Relaxed surfaces of SeSb3Sc4 (R-3m)

Miller indices refer to the conventional cell with roughly a = 4.1 Å, c = 39.8 Å. A slab's termination, or an adsorbate's site, needn't be the most stable one. Unless it was free, the lattice is the bulk crystal's, which may come from another functional.

A (01-18) slab (12 Sb, 16 Sc and 4 Se atoms), relaxed in r2SCAN+rVV10:
32
Lattice="4.0639 0 0 0 16.3184 0 0 0 23.6818" pbc="T T F"
Sb 2.032 2.111 7.23
Sb 2.032 14.217 7.302
Sb 2.032 6.303 7.353
Sc 0 0.025 7.587
Sc 0 4.188 7.587
Se 2.032 10.212 7.619
Sc 0 12.201 7.763
Sc 0 8.265 7.883
Sc 2.032 2.139 10.226
Sc 2.032 14.31 10.325
Sb 0 0.066 10.42
Sb 0 4.221 10.397
Sc 2.032 6.286 10.381
Sc 2.032 10.149 10.411
Se 0 8.212 10.521
Sb 0 12.226 10.543
Sb 2.032 2.193 13.139
Se 2.032 6.207 13.16
Sc 0 4.271 13.271
Sc 0 8.134 13.301
Sb 2.032 10.198 13.285
Sb 2.032 14.353 13.262
Sc 0 0.109 13.356
Sc 0 12.281 13.455
Sc 2.032 6.155 15.799
Sc 2.032 2.218 15.919
Se 0 4.208 16.063
Sc 2.032 10.232 16.095
Sc 2.032 14.394 16.095
Sb 0 8.116 16.329
Sb 0 0.202 16.38
Sb 0 12.309 16.452

A (0 1 -1 11) slab (30 Sb, 40 Sc and 10 Se atoms), relaxed in r2SCAN+rVV10:
80
Lattice="8.1278 0 0 2.032 18.5672 0 0 0 27.5522" pbc="T T F"
Se 8.127 0.272 7.499
Sb 4.064 3.959 7.765
Sc 1.78 2.174 7.938
Sc 6.349 2.176 7.938
Sb 8.128 4.277 7.873
Sc 2.11 6.158 8.441
Sc 6.017 6.157 8.44
Sb 8.127 8.191 8.421
Sb 4.065 8.239 8.479
Sc 2.011 10.184 9.131
Sc 6.117 10.187 9.133
Sb 4.061 12.265 9.209
Sb 8.13 12.284 9.201
Sc 2.039 14.123 10.023
Sc 6.089 14.107 10.035
Se 4.081 16.056 10.04
Se 8.11 16.054 10.04
Sc 2.031 18.051 10.142
Sb 2.082 1.456 10.608
Sb 6.045 1.457 10.609
Sc 6.097 17.848 10.562
Sc 4.064 3.588 10.834
Sc 8.128 3.581 10.913
Sb 2.031 5.637 11.205
Sb 6.096 5.637 11.205
Sc 8.128 7.72 11.384
Sc 4.064 7.693 11.499
Sb 2.034 9.733 11.902
Sb 6.093 9.734 11.903
Sc 4.062 11.772 12.201
Sc 8.13 11.775 12.184
Se 6.097 13.649 12.632
Se 2.031 13.65 12.621
Sc 4.046 15.583 12.809
Sc 8.146 15.582 12.807
Sb 2.032 17.626 13.105
Sb 6.096 17.597 13.302
Sc 2.019 1.113 13.494
Sc 6.109 1.115 13.494
Sb 4.063 3.168 13.759
Sb 8.128 3.168 13.793
Sc 2.045 5.223 14.058
Sc 6.082 5.222 14.058
Sb 8.128 7.307 14.25
Sb 4.064 7.277 14.447
Sc 2.05 9.32 14.744
Sc 6.078 9.321 14.745
Se 4.065 11.254 14.931
Se 8.127 11.255 14.92
Sc 2.034 13.131 15.351
Sc 6.093 13.129 15.368
Sb 4.062 15.171 15.65
Sb 8.13 15.17 15.649
Sc 2.032 17.21 16.054
Sc 6.096 17.184 16.168
Sb 2.033 0.699 16.347
Sb 6.095 0.7 16.347
Sc 4.064 2.755 16.639
Sc 8.128 2.749 16.718
Sb 1.982 4.881 16.944
Sb 6.146 4.88 16.944
Sc 8.127 7.056 16.991
Sc 4.065 6.853 17.41
Se 2.014 8.848 17.513
Se 6.114 8.85 17.512
Sc 4.057 10.78 17.529
Sc 8.135 10.797 17.517
Sb 2.034 12.639 18.343
Sb 6.093 12.619 18.351
Sc 4.085 14.719 18.421
Sc 8.107 14.717 18.419
Sc 1.954 0.178 19.111
Sc 6.174 0.18 19.112
Sb 2.031 16.664 19.074
Sb 6.097 16.713 19.131
Sc 2.284 4.162 19.614
Sc 5.843 4.161 19.614
Sb 4.063 2.06 19.679
Sb 8.128 2.377 19.787
Se 4.065 6.065 20.053

A (01-15) slab (24 Sb, 32 Sc and 8 Se atoms), relaxed in r2SCAN+rVV10:
64
Lattice="8.1278 0 0 2.032 14.5814 0 0 0 27.7885" pbc="T T F"
Se 2.029 14.272 7.605
Sb 6.094 10.754 8.067
Sb 2.034 10.465 8.228
Sc 3.851 12.531 8.266
Sc 8.34 12.527 8.264
Sb 2.027 6.582 8.817
Sc 4.139 8.597 8.781
Sc 8.053 8.604 8.783
Sb 6.101 6.532 8.851
Sc 8.15 4.598 9.547
Sb 2.068 2.505 9.633
Sb 6.06 2.525 9.638
Sc 4.043 4.622 9.571
Sc 8.12 0.603 10.171
Sc 4.071 0.605 10.448
Se 4.066 13.189 10.792
Se 8.125 13.187 10.79
Sc 6.094 11.262 11.115
Sc 2.033 11.262 11.207
Sb 4.072 9.243 11.514
Sb 8.12 9.245 11.515
Sc 2.032 7.173 11.766
Sc 6.095 7.187 11.836
Sb 4.064 5.183 12.344
Sb 8.128 5.178 12.322
Sc 2.026 3.115 12.59
Sc 6.101 3.117 12.596
Sb 8.127 1.092 13.066
Sb 4.065 1.111 13.185
Sc 4.051 13.636 13.485
Sc 8.141 13.635 13.485
Se 6.096 11.749 13.858
Se 2.032 11.75 13.931
Sc 4.077 9.863 14.303
Sc 8.115 9.864 14.304
Sb 2.031 7.807 14.603
Sb 6.097 7.826 14.723
Sc 4.07 5.803 15.199
Sc 8.122 5.801 15.192
Sb 2.032 3.735 15.445
Sb 6.096 3.74 15.466
Sc 4.064 1.745 16.023
Sc 8.128 1.731 15.952
Sb 4.056 14.256 16.275
Sb 8.136 14.255 16.274
Sc 6.095 12.238 16.581
Sc 2.033 12.237 16.674
Se 4.061 10.311 16.997
Se 8.131 10.313 16.998
Sc 2.025 8.313 17.34
Sc 6.104 8.315 17.618
Sc 2.053 4.296 18.218
Sc 6.074 4.32 18.241
Sb 4.028 6.413 18.156
Sb 8.164 6.393 18.15
Sb 8.123 2.386 18.938
Sc 1.957 0.321 19.007
Sc 6.171 0.314 19.006
Sb 4.069 2.337 18.971
Sc 4.277 10.968 19.523
Sc 7.915 10.972 19.524
Sb 6.094 13.034 19.561
Sb 2.033 12.745 19.721
Se 6.099 9.227 20.183

A (01-18) slab (9 Sb, 12 Sc and 3 Se atoms), relaxed in RPBE:
24
Lattice="4.1266 0 0 0 16.5755 0 0 0 20.8881" pbc="T T F"
Sb 2.063 2.142 7.296
Sb 2.063 6.4 7.297
Sb 2.063 14.463 7.357
Sc 0 4.257 7.53
Sc 0 0.034 7.599
Se 2.063 10.393 7.607
Sc 0 12.41 7.748
Sc 0 8.409 7.807
Sb 0 4.293 10.349
Sb 0 0.069 10.444
Sc 2.063 2.178 10.404
Sc 2.063 6.401 10.401
Se 0 8.357 10.444
Sc 2.063 10.312 10.487
Sb 0 12.42 10.539
Sc 2.063 14.536 10.484
Sc 0 4.303 13.141
Sc 0 8.305 13.081
Sc 0 0.104 13.289
Se 2.063 6.32 13.281
Sc 0 12.456 13.358
Sb 2.063 2.25 13.531
Sb 2.063 10.314 13.591
Sb 2.063 14.571 13.592

A (01-18) slab with H added as an adsorbate (1 H, 18 Sb, 24 Sc and 6 Se atoms), relaxed in RPBE with the first 32 atoms held:
49
Lattice="8.2532 0 0 0 16.5755 0 0 0 20.8881" pbc="T T F"
Sb 2.063 2.142 6.046
Sb 6.19 2.142 6.046
Sb 2.063 6.4 6.047
Sb 6.19 6.4 6.047
Sb 2.063 14.463 6.107
Sb 6.19 14.463 6.107
Sc 0 0.034 6.349
Sc 4.127 0.034 6.349
Sc 0 4.257 6.28
Sc 4.127 4.257 6.28
Se 2.063 10.393 6.357
Se 6.19 10.393 6.357
Sc 0 12.41 6.498
Sc 4.127 12.41 6.498
Sc 0 8.409 6.557
Sc 4.127 8.409 6.557
Sb 0 4.293 9.099
Sb 4.127 4.293 9.099
Sb 0 0.069 9.194
Sb 4.127 0.069 9.194
Sc 2.063 2.178 9.154
Sc 6.19 2.178 9.154
Sc 2.063 6.401 9.151
Sc 6.19 6.401 9.151
Se 0 8.357 9.194
Se 4.127 8.357 9.194
Sc 2.063 10.312 9.237
Sc 6.19 10.312 9.237
Sc 2.063 14.536 9.234
Sc 6.19 14.536 9.234
Sb 0 12.42 9.289
Sb 4.127 12.42 9.289
Sc 4.127 8.305 11.841
Sc 0 4.31 11.907
Sc 4.127 4.302 11.892
Sc 0 0.108 12.042
Sc 4.127 0.109 12.044
Se 2.106 6.293 11.972
Se 6.147 6.293 11.972
Sc 0 12.449 12.117
Sc 4.127 12.478 12.116
Sc 0 8.253 12.17
Sb 2.06 2.251 12.282
Sb 6.193 2.251 12.282
Sb 2.088 10.339 12.315
Sb 6.165 10.339 12.315
Sb 2.059 14.579 12.344
Sb 6.194 14.579 12.344
H 0 7.834 13.947

A (01-18) slab with H added as an adsorbate (1 H, 18 Sb, 24 Sc and 6 Se atoms), relaxed in RPBE with the first 32 atoms held:
49
Lattice="8.2532 0 0 0 16.5755 0 0 0 20.8881" pbc="T T F"
Sb 2.063 2.142 6.046
Sb 6.19 2.142 6.046
Sb 2.063 6.4 6.047
Sb 6.19 6.4 6.047
Sb 2.063 14.463 6.107
Sb 6.19 14.463 6.107
Sc 0 0.034 6.349
Sc 4.127 0.034 6.349
Sc 0 4.257 6.28
Sc 4.127 4.257 6.28
Se 2.063 10.393 6.357
Se 6.19 10.393 6.357
Sc 0 12.41 6.498
Sc 4.127 12.41 6.498
Sc 0 8.409 6.557
Sc 4.127 8.409 6.557
Sb 0 4.293 9.099
Sb 4.127 4.293 9.099
Sb 0 0.069 9.194
Sb 4.127 0.069 9.194
Sc 2.063 2.178 9.154
Sc 6.19 2.178 9.154
Sc 2.063 6.401 9.151
Sc 6.19 6.401 9.151
Se 0 8.357 9.194
Se 4.127 8.357 9.194
Sc 2.063 10.312 9.237
Sc 6.19 10.312 9.237
Sc 2.063 14.536 9.234
Sc 6.19 14.536 9.234
Sb 0 12.42 9.289
Sb 4.127 12.42 9.289
Sc 4.127 8.39 11.822
Sc 4.127 4.223 11.881
Se 2.294 6.324 11.863
Se 5.959 6.324 11.863
Sc 0 0.074 12.045
Sc 4.127 0.179 12.044
Sc 0 4.595 12.02
Sc 0 7.987 12.009
Sc 4.127 12.38 12.113
Sc 0 12.491 12.113
Sb 1.992 2.287 12.275
Sb 6.261 2.287 12.275
Sb 1.988 10.276 12.336
Sb 6.265 10.276 12.336
Sb 2.1 14.571 12.336
Sb 6.153 14.571 12.336
H 0 6.31 13.172
